Relaxed point defects in Sb2SiTe4 (R-3m)

Each is one defect in a periodic cell, named by the atoms that it adds and removes. Nearby atoms may have rearranged, and its site needn't be the most stable one. Unless it was free, the lattice is the bulk crystal's, which may come from another functional.

One interstitial Au atom (AuSb14Si7Te28, charge +3), loosely relaxed in r2SCAN+rVV10:
50
Lattice="-10.5496 3.6545 0 -2.1099 10.9635 0 0 -4.8727 -13.7572" pbc="T T T"
Si -8.427 2.449 -13.723
Au -4.127 -2.419 -12.837
Te -8.457 0.038 -12.155
Te -10.583 3.645 -12.159
Te -4.301 0.251 -12.074
Te -6.329 3.695 -12.128
Te -2.134 3.66 -12.121
Te -8.648 7.25 -12.147
Te -4.006 7.125 -12.027
Sb -6.38 1.234 -9.987
Sb -2.173 1.227 -10.018
Sb -10.575 1.251 -9.968
Sb -8.482 4.896 -10.02
Sb -4.239 4.861 -9.97
Sb -10.595 8.539 -9.986
Sb -6.359 8.522 -9.734
Te -10.564 6.1 -8.284
Te -2.058 -1.187 -8.175
Te -4.221 2.406 -8.233
Te -8.43 2.486 -8.247
Te -6.339 6.058 -8.167
Te -2.101 6.143 -8.217
Te -8.448 9.783 -8.179
Te -4.216 -0.019 -5.487
Te -10.514 3.649 -5.525
Te -6.339 3.61 -5.531
Te -2.144 3.633 -5.514
Te -8.477 7.298 -5.523
Te -4.281 7.315 -5.545
Te -10.582 10.911 -5.466
Sb -2.064 1.238 -3.775
Sb -4.198 4.84 -3.782
Sb -8.377 4.857 -3.834
Sb -6.295 8.505 -3.801
Sb -2.07 8.517 -3.785
Sb -6.297 1.185 -3.716
Sb -10.506 8.506 -3.734
Te -4.211 2.419 -1.922
Te -8.463 2.4 -1.663
Te -10.466 6.049 -1.572
Te -6.281 6.127 -1.584
Te -2.143 6.094 -1.629
Te -4.195 9.726 -1.632
Te -8.518 9.784 -1.603
Si -1.893 3.724 -0.117
Si -6.507 3.767 -0.051
Si -6.282 10.792 -0.12
Si -4.223 7.374 -0.014
Si -10.608 10.931 -0.022
Si -12.624 14.558 -0.025

One interstitial Au atom (AuSb14Si7Te28, charge +2, atomic moments summing to 0.6 μB), loosely relaxed in r2SCAN+rVV10:
50
Lattice="-10.5496 3.6545 0 -2.1099 10.9635 0 0 -4.8727 -13.7572" pbc="T T T"
Si -6.511 -1.211 -13.744
Si -4.298 2.475 -13.69
Si -2.128 6.024 -13.69
Si -10.512 6.197 -13.737
Au -3.223 -1.991 -13.239
Te -8.482 -0.014 -12.151
Te -6.386 3.617 -12.121
Te -2.132 3.629 -12.126
Te -10.486 3.716 -12.143
Te -8.476 7.314 -12.126
Te -4.402 0.138 -11.977
Te -4.111 7.008 -11.926
Sb -10.608 8.496 -10.064
Sb -10.658 1.176 -10.01
Sb -6.473 1.199 -9.954
Sb -2.214 1.179 -10.031
Sb -6.406 8.544 -10.004
Sb -4.292 4.729 -9.893
Sb -8.469 4.899 -9.917
Te -2.14 -1.248 -8.264
Te -10.562 6.109 -8.268
Te -2.135 6.071 -8.266
Te -8.469 9.699 -8.263
Te -4.236 2.289 -8.173
Te -8.503 2.47 -8.205
Te -6.336 6.091 -8.216
Te -10.646 10.922 -5.577
Te -4.272 -0.074 -5.452
Te -6.324 3.638 -5.488
Te -10.592 3.708 -5.506
Te -8.477 7.302 -5.462
Te -4.278 7.304 -5.48
Te -2.174 3.616 -5.444
Sb -2.12 8.607 -3.873
Sb -6.409 1.134 -3.766
Sb -8.354 4.876 -3.774
Sb -10.546 8.514 -3.783
Sb -2.171 1.193 -3.667
Sb -4.205 4.842 -3.704
Sb -6.308 8.507 -3.652
Te -4.407 2.349 -1.844
Te -10.478 6.084 -1.671
Te -8.479 2.438 -1.621
Te -6.351 6.071 -1.595
Te -2.082 6.203 -1.635
Te -8.456 9.72 -1.621
Te -4.243 9.741 -1.607
Si -1.423 4.079 -0.32
Si -6.408 10.866 -0.059
Si -8.358 7.285 0

One interstitial Au atom (AuSb32Si16Te64, charge +1), relaxed in r2SCAN+rVV10:
113
Lattice="8.4397 -4.8727 -13.7572 0 9.7453 -13.7572 8.4397 4.8727 13.7572" pbc="T T T"
Te 8.311 4.391 -21.871
Au 9.387 6.757 -21.755
Te 6.333 6.062 -19.24
Te 10.569 6.074 -19.188
Te 8.464 2.334 -19.136
Sb 6.328 3.64 -17.463
Sb 4.243 7.293 -17.474
Sb 8.461 7.294 -17.477
Sb 8.456 -0.058 -17.399
Sb 10.584 3.584 -17.39
Sb 12.734 7.313 -17.396
Te 6.327 1.207 -15.385
Te 10.551 1.209 -15.381
Te 4.218 4.871 -15.389
Te 8.43 4.882 -15.405
Te 12.667 4.869 -15.374
Te 2.114 8.516 -15.38
Te 6.324 8.529 -15.389
Te 10.534 8.53 -15.408
Te 14.776 8.525 -15.38
Te 8.482 -2.464 -15.322
Si 8.429 2.491 -13.803
Si 6.305 6.103 -13.764
Si 10.522 6.11 -13.791
Si 0.038 9.732 -13.76
Te 8.432 0.059 -12.175
Te 6.331 3.662 -12.159
Te 10.538 3.677 -12.168
Te 8.423 7.319 -12.158
Te 12.633 7.307 -12.167
Te 4.207 7.305 -12.128
Sb 8.257 -2.337 -10.381
Sb 10.508 1.31 -10.159
Sb 14.662 8.514 -10.153
Sb 6.27 1.265 -10.076
Sb 4.206 4.869 -10.077
Sb 8.404 4.905 -10.075
Sb 12.629 4.886 -10.085
Sb 6.29 8.549 -10.064
Sb 10.499 8.539 -10.075
Sb 2.066 8.47 -10.042
Te 6.309 -1.211 -8.372
Te 4.206 2.437 -8.288
Te 8.424 2.459 -8.322
Te 12.66 2.467 -8.33
Te 2.131 6.032 -8.308
Te 6.315 6.101 -8.298
Te 10.539 6.097 -8.303
Te 14.74 6.072 -8.33
Te 4.204 9.75 -8.295
Te 8.424 9.749 -8.297
Te 12.625 9.745 -8.32
Te 10.895 -0.874 -8.12
Te 4.238 -0.011 -5.482
Te 8.462 0.008 -5.486
Te 2.115 3.635 -5.453
Te 14.781 3.644 -5.457
Te 6.339 3.652 -5.492
Te 10.559 3.657 -5.498
Te 4.226 7.299 -5.467
Te 8.446 7.307 -5.486
Te 12.663 7.302 -5.496
Te 6.339 10.961 -5.467
Te 10.553 10.956 -5.49
Te 12.76 0.031 -5.384
Sb 2.135 1.202 -3.684
Sb 6.353 1.206 -3.717
Sb 10.563 1.229 -3.712
Sb 4.248 4.853 -3.71
Sb 8.46 4.866 -3.714
Sb 12.674 4.867 -3.722
Sb 6.347 8.514 -3.706
Sb 10.564 8.514 -3.713
Sb 8.468 12.167 -3.709
Sb 14.828 1.229 -3.643
Te 4.229 2.435 -1.622
Te 8.441 2.437 -1.635
Te 12.667 2.442 -1.627
Te 6.334 6.088 -1.631
Te 10.546 6.092 -1.635
Te 8.443 9.741 -1.631
Si 14.739 3.668 -0.054
Si 4.217 0.001 -0.008
Si 8.418 0.013 -0.008
Si 12.602 -0.017 -0.045
Si 2.136 3.619 -0.002
Si 6.33 3.659 -0.009
Si 10.537 3.665 -0.006
Si 4.235 7.306 -0.008
Si 8.444 7.306 -0.014
Si 12.644 7.313 -0.006
Si 6.334 10.948 -0.008
Si 10.541 10.961 -0.008
Te 2.108 1.22 1.631
Te 6.326 1.229 1.628
Te 10.543 1.21 1.595
Te 14.713 1.191 1.584
Te 4.23 4.875 1.619
Te 8.446 4.872 1.618
Te 12.654 4.874 1.605
Te 6.328 8.526 1.619
Te 10.549 8.521 1.618
Te 8.438 12.169 1.622
Sb 8.43 2.442 3.68
Sb 4.237 2.493 3.713
Sb 12.585 2.461 3.681
Sb 6.317 6.111 3.674
Sb 10.523 6.105 3.684
Sb 8.413 9.733 3.675
Te 6.382 3.657 5.442
Te 10.537 3.663 5.466
Te 8.434 7.305 5.456
Te 8.46 4.877 8.302
